Relaxed structures: In0.4375Al0.1875Ga0.375As0.25P0.75/In0.0625Ga0.9375As0.875P0.125 on GaAs(001)

Each layer is strained to the substrate's lattice, and an alloy is one quasirandom cell.

Bulk In0.4375Al0.1875Ga0.375As0.25P0.75, strained in its (001) plane (3 Al, 4 As, 6 Ga, 7 In and 12 P atoms), relaxed in r2SCAN+rVV10:
32
Lattice="7.9917 0 0 0 7.9917 0 0 0 11.4396" pbc="T T T"
Ga 0.007 4.035 0.734
Ga 3.992 4.03 0.742
Ga 4.013 7.947 0.702
In 7.974 7.936 0.69
P 5.994 4.089 2.017
P 2.002 4.002 2.097
P 5.885 7.906 2.117
As 2.101 0.012 2.206
Al 5.956 5.96 3.426
In 5.964 2.042 3.515
Ga 2.034 5.924 3.483
Ga 2.035 2.088 3.566
As 7.972 5.98 4.775
P 0.088 2.018 4.912
As 4.014 5.873 4.899
P 3.917 2.119 5.027
In 4.012 7.987 6.412
In 7.972 7.983 6.407
In 0.009 4.012 6.454
Ga 3.986 4.002 6.455
P 2.107 4.097 7.883
P 5.884 4.082 7.862
As 1.993 7.896 8.013
P 5.994 7.9 7.982
Al 5.958 5.948 9.334
In 5.958 2.037 9.353
In 2.035 2.079 9.401
Al 2.031 5.911 9.388
P 7.988 5.856 10.64
P 7.979 2.114 10.842
P 3.997 5.971 10.753
P 4.011 2.006 10.946

A superlattice of the two layers (4 Al, 27 As, 33 Ga, 11 In and 21 P atoms), relaxed in r2SCAN:
96
Lattice="7.9917 0 0 0 7.9917 0 0 0 34.1102" pbc="T T T"
Ga 4.041 0.026 0.717
Ga 4.005 3.985 0.712
Ga 7.982 4.018 0.676
In 7.959 7.978 0.715
P 6 4.048 2.004
P 1.996 3.983 2.053
As 2.107 0.041 2.198
P 5.888 7.949 2.154
Ga 2.041 5.923 3.445
Al 5.957 5.952 3.396
Ga 2.03 2.099 3.573
In 5.974 2.057 3.569
As 7.977 5.978 4.752
P 0.102 2.025 4.944
As 4.016 5.87 4.879
P 3.908 2.126 5.043
In 4.01 7.98 6.412
In 7.977 7.971 6.413
In 0.013 4.03 6.466
Ga 3.984 4.011 6.46
P 2.111 4.103 7.894
P 5.882 4.086 7.869
As 1.998 7.896 8.027
P 5.992 7.9 7.989
Al 5.955 5.946 9.344
In 5.955 2.041 9.369
In 2.04 2.085 9.417
Al 2.035 5.909 9.401
P 7.989 5.842 10.641
P 3.995 5.965 10.771
P 7.98 2.125 10.857
P 4.011 2.01 10.979
In 7.979 7.927 12.11
Ga 0.009 4.044 12.206
Ga 3.99 4.038 12.225
Ga 4.009 7.936 12.165
P 5.999 4.107 13.501
P 5.906 7.876 13.544
P 1.998 4.008 13.599
As 2.078 7.982 13.653
In 5.976 2.009 14.918
Al 5.977 5.979 14.925
Ga 2.015 2.049 15.022
Ga 2.012 5.942 14.994
P 0.055 1.996 16.374
P 3.942 2.008 16.423
As 4.018 5.973 16.396
As 7.969 5.993 16.36
Ga 7.952 0.053 17.745
Ga 7.98 3.939 17.724
Ga 4.039 0.039 17.769
Ga 4.008 3.946 17.774
As 1.99 0.08 19.109
As 1.982 3.912 19.12
P 6.007 0.013 19.155
As 6.011 3.983 19.187
Ga 6 1.947 20.56
Ga 1.992 1.992 20.595
In 1.951 5.996 20.633
Ga 6.041 6.044 20.567
As 4.004 1.987 21.998
As 7.982 1.987 22.005
As 4.102 6.001 22.061
P 7.88 6.004 22.072
Ga 4.008 0.009 23.445
Ga 4.018 3.984 23.434
Ga 7.957 4.028 23.401
Ga 7.966 7.959 23.412
As 1.986 4.006 24.827
As 1.984 7.981 24.825
As 5.998 0.003 24.855
As 5.997 3.991 24.86
Ga 6.002 1.994 26.25
Ga 1.988 1.987 26.251
Ga 1.995 6.003 26.268
Ga 5.995 5.997 26.266
As 4.015 1.979 27.657
As 7.972 1.986 27.669
As 4.002 6.011 27.683
As 7.986 6.004 27.696
Ga 4.015 3.987 29.048
Ga 4.06 0.007 29.13
Ga 7.931 0.014 29.125
Ga 7.976 3.98 29.075
As 2.013 3.912 30.423
As 1.996 0.085 30.454
As 5.982 4.008 30.501
P 6.002 7.98 30.549
Ga 2.019 2.01 31.93
Ga 5.984 1.979 31.886
Ga 6.018 6.012 31.947
In 1.971 5.983 31.958
As 7.985 2.081 33.291
As 4.015 2 33.365
P 7.897 5.912 33.38
As 4.08 6.006 33.449
